Relaxed surfaces of YPb3Se3Bi (Pm-3m)

Miller indices refer to the conventional cell with roughly a = 6.1 Å. A slab's termination, or an adsorbate's site, needn't be the most stable one. Unless it was free, the lattice is the bulk crystal's, which may come from another functional.

A (100) slab (3 Bi, 9 Pb, 9 Se and 3 Y atoms), relaxed in r2SCAN+rVV10 with the first 8 atoms held:
24
Lattice="6.1832 0 0 0 6.1832 0 0 0 30.7581" pbc="T T F"
Y 0 0 13.833
Se 3.092 0 13.833
Se 0 3.092 13.833
Pb 3.092 3.092 13.833
Se 0 0 16.925
Pb 3.092 0 16.925
Pb 0 3.092 16.925
Bi 3.092 3.092 16.925
Pb 3.092 3.092 7.543
Se 3.092 0 7.656
Se 0 3.092 7.656
Y 0 0 8.118
Bi 3.092 3.092 10.582
Pb 3.092 0 10.741
Pb 0 3.092 10.741
Se 0 0 10.886
Y 0 0 19.888
Se 3.092 0 19.995
Se 0 3.092 19.995
Pb 3.092 3.092 20.303
Se 0 0 22.593
Pb 3.092 0 22.966
Pb 0 3.092 22.966
Bi 3.092 3.092 23.554

A (211) slab (5 Bi, 15 Pb, 15 Se and 5 Y atoms), relaxed in r2SCAN+rVV10 with the first 16 atoms held:
40
Lattice="8.7444 0 0 0 10.7097 0 0 0 29.1836" pbc="T T F"
Y 0 3.57 12.699
Pb 4.372 3.57 12.699
Bi 0 8.925 12.699
Se 4.372 8.925 12.699
Se 2.186 1.785 13.961
Se 6.558 1.785 13.961
Pb 2.186 7.14 13.961
Pb 6.558 7.14 13.961
Pb 0 0 15.223
Y 4.372 0 15.223
Se 0 5.355 15.223
Bi 4.372 5.355 15.223
Pb 2.186 3.57 16.485
Pb 6.558 3.57 16.485
Se 2.186 8.925 16.485
Se 6.558 8.925 16.485
Pb 4.372 10.364 7.926
Se 2.416 8.576 9.092
Se 6.328 8.576 9.092
Bi 4.372 2.108 9.695
Y 0 9.901 9.809
Se 0 1.94 10.427
Pb 0 6.74 10.433
Y 4.372 7.168 10.598
Pb 2.476 0.393 11.4
Pb 6.269 0.393 11.4
Se 2.211 5.244 11.518
Se 6.533 5.244 11.518
Se 4.372 1.537 17.438
Y 0 7.072 17.69
Bi 0 1.867 18.002
Pb 4.372 7.111 18.002
Se 2.016 5.481 18.776
Se 6.728 5.481 18.776
Pb 2.242 10.644 18.829
Pb 6.503 10.644 18.829
Se 0 8.717 19.984
Bi 4.372 8.851 20.77
Pb 1.974 6.974 21.166
Pb 6.771 6.974 21.166

A (310) slab (6 Bi, 18 Pb, 18 Se and 6 Y atoms), relaxed in r2SCAN+rVV10 with the first 16 atoms held:
48
Lattice="6.1832 0 0 0 19.5531 0 0 0 26.0542" pbc="T T F"
Y 0 7.821 11.561
Se 3.092 7.821 11.561
Pb 0 17.598 11.561
Bi 3.092 17.598 11.561
Se 0 4.888 12.538
Pb 3.092 4.888 12.538
Se 0 14.665 12.538
Pb 3.092 14.665 12.538
Y 0 1.955 13.516
Se 3.092 1.955 13.516
Pb 0 11.732 13.516
Bi 3.092 11.732 13.516
Se 0 8.799 14.494
Pb 3.092 8.799 14.494
Se 0 18.575 14.494
Pb 3.092 18.575 14.494
Bi 3.092 10.004 7.2
Pb 0 9.806 7.712
Se 3.092 19.237 7.887
Se 0 16.017 8.462
Pb 3.092 7.186 8.628
Y 0 18.813 8.645
Pb 3.092 16.398 8.669
Se 0 7.135 8.944
Bi 3.092 4.028 9.34
Pb 0 4.145 9.697
Se 3.092 13.553 9.784
Y 0 13.644 10.007
Pb 3.092 10.67 10.248
Pb 3.092 1.143 10.435
Se 0 10.737 10.553
Se 0 1.156 10.688
Se 3.092 15.703 15.449
Y 0 15.613 15.462
Bi 3.092 5.869 15.716
Pb 0 5.918 15.988
Se 0 2.75 16.102
Pb 3.092 2.729 16.301
Se 0 12.821 16.365
Pb 3.092 12.81 16.367
Y 0 9.956 16.982
Se 3.092 9.941 17.337
Pb 0 19.323 17.352
Bi 3.092 19.472 17.815
Se 0 16.422 17.995
Pb 3.092 16.461 18.237
Pb 3.092 7.298 18.432
Se 0 7.664 18.407

A (110) slab (3 Bi, 9 Pb, 9 Se and 3 Y atoms), relaxed in r2SCAN+rVV10 with the first 12 atoms held:
24
Lattice="6.1832 0 0 0 8.7444 0 0 0 28.4166" pbc="T T F"
Se 0 2.186 12.022
Pb 3.092 2.186 12.022
Se 0 6.558 12.022
Pb 3.092 6.558 12.022
Y 0 0 14.208
Se 3.092 0 14.208
Pb 0 4.372 14.208
Bi 3.092 4.372 14.208
Se 0 2.186 16.394
Pb 3.092 2.186 16.394
Se 0 6.558 16.394
Pb 3.092 6.558 16.394
Pb 3.092 6.314 7.851
Se 0 5.887 7.972
Bi 3.092 0.149 9.467
Pb 0 8.356 9.524
Se 3.092 4.342 9.968
Y 0 4.44 10.236
Y 0 4.44 18.18
Se 3.092 4.342 18.448
Bi 3.092 0.149 18.95
Pb 0 8.356 18.893
Se 0 5.887 20.444
Pb 3.092 6.314 20.566
